Relaxed crystal structures

AlPS4 (I222), relaxed in rev-vdW-DF2:
{"group": "I222", "cell": {"a": 5.69, "b": 5.595, "c": 9.15}, "sites": [["Al", "2a", 0, 0, 0], ["P", "2b", 0.5, 0, 0], ["S", "8k", 0.2238, 0.2892, 0.3759]]}

AlPS4 (P-42c), relaxed in rev-vdW-DF2:
{"group": "P-42c", "cell": {"a": 5.724, "c": 8.781}, "sites": [["Al", "2a", 0, 0, 0.25], ["P", "2b", 0.5, 0, 0.25], ["S", "8n", 0.2756, 0.2046, 0.1202]]}

CuAlCl4 (P-42c), relaxed in rev-vdW-DF2:
{"group": "P-42c", "cell": {"a": 5.321, "c": 10.106}, "sites": [["Cu", "2e", 0, 0, 0], ["Al", "2b", 0.5, 0, 0.25], ["Cl", "8n", 0.2688, 0.244, 0.1288]]}

AlIBr4 (C2), relaxed in rev-vdW-DF2:
{"group": "C2", "cell": {"a": 11.772, "b": 5.822, "c": 7.335, "beta": 122.09}, "sites": [["Al", "2a", 0, 0, 0], ["I", "2b", 0, 0.2713, 0.5], ["Br", "4c", 0.1396, 0.2594, 0.2949], ["Br", "4c", 0.1346, 0.7877, 0.9318]]}

AlIBr4 (C2/m), relaxed in rev-vdW-DF2:
{"group": "C2/m", "cell": {"a": 17.911, "b": 8.286, "c": 6.603, "beta": 114.63}, "sites": [["Al", "4i", 0.2075, 0, 0.0936], ["I", "4g", 0, 0.242, 0], ["Br", "8j", 0.1672, 0.2362, 0.2381], ["Br", "4i", 0.3471, 0, 0.2784], ["Br", "4i", 0.1407, 0, 0.7173]]}

AlNBr4 (C2/m), relaxed in rev-vdW-DF2:
{"group": "C2/m", "cell": {"a": 6.472, "b": 10.866, "c": 9.852, "beta": 101.62}, "sites": [["Al", "4g", 0, 0.3315, 0], ["Br", "4i", 0.6903, 0, 0.1488], ["Br", "8j", 0.2243, 0.1763, 0.1505], ["Br", "4h", 0, 0.1069, 0.5], ["N", "4i", 0.5418, 0, 0.5548]]}

AlICl4 (C2), relaxed in rev-vdW-DF2:
{"group": "C2", "cell": {"a": 11.261, "b": 5.385, "c": 7.189, "beta": 120.7}, "sites": [["Al", "2a", 0, 0, 0], ["I", "2b", 0, 0.2654, 0.5], ["Cl", "4c", 0.1261, 0.2579, 0.28], ["Cl", "4c", 0.1365, 0.7916, 0.9441]]}

AlICl4 (C2/c), relaxed in rev-vdW-DF2:
{"group": "C2/c", "cell": {"a": 15.569, "b": 7.217, "c": 5.941, "beta": 99.65}, "sites": [["Al", "4e", 0, 0.118, 0.25], ["I", "4d", 0.25, 0.25, 0.5], ["Cl", "8f", 0.0884, 0.3554, 0.4314], ["Cl", "8f", 0.0844, 0.8889, 0.4628]]}

AlIBr4 (C2/c), relaxed in rev-vdW-DF2:
{"group": "C2/c", "cell": {"a": 16.364, "b": 7.672, "c": 6.335, "beta": 100.16}, "sites": [["Al", "4e", 0, 0.1157, 0.25], ["I", "4d", 0.25, 0.25, 0.5], ["Br", "8f", 0.0882, 0.3611, 0.4373], ["Br", "8f", 0.0883, 0.8871, 0.4658]]}

AlBrCl4 (C2/c), relaxed in rev-vdW-DF2:
{"group": "C2/c", "cell": {"a": 14.789, "b": 7.238, "c": 5.938, "beta": 100.31}, "sites": [["Al", "4e", 0, 0.116, 0.25], ["Br", "4d", 0.25, 0.25, 0.5], ["Cl", "8f", 0.0918, 0.3558, 0.4336], ["Cl", "8f", 0.0896, 0.8901, 0.4665]]}

AlBrCl4 (P2/c), relaxed in rev-vdW-DF2:
{"group": "P2/c", "cell": {"a": 7.252, "b": 7.238, "c": 5.955, "beta": 84.59}, "sites": [["Al", "2e", 0, 0.1154, 0.25], ["Br", "2f", 0.5, 0.3326, 0.25], ["Cl", "4g", 0.1771, 0.3522, 0.3916], ["Cl", "4g", 0.1842, 0.8926, 0.4091]]}

AlNCl4 (C2/m), relaxed in rev-vdW-DF2:
{"group": "C2/m", "cell": {"a": 6.091, "b": 10.172, "c": 9.516, "beta": 102.58}, "sites": [["Al", "4g", 0, 0.3313, 0], ["Cl", "4i", 0.6889, 0, 0.1424], ["Cl", "8j", 0.229, 0.1783, 0.1437], ["Cl", "4h", 0, 0.0989, 0.5], ["N", "4i", 0.531, 0, 0.5591]]}

AlICl4 (C2/c), relaxed in r2SCAN:
{"group": "C2/c", "cell": {"a": 15.634, "b": 7.695, "c": 5.962, "beta": 100.17}, "sites": [["Al", "4e", 0, 0.1106, 0.25], ["I", "4d", 0.25, 0.25, 0.5], ["Cl", "8f", 0.0876, 0.3343, 0.4291], ["Cl", "8f", 0.0836, 0.8984, 0.4664]]}
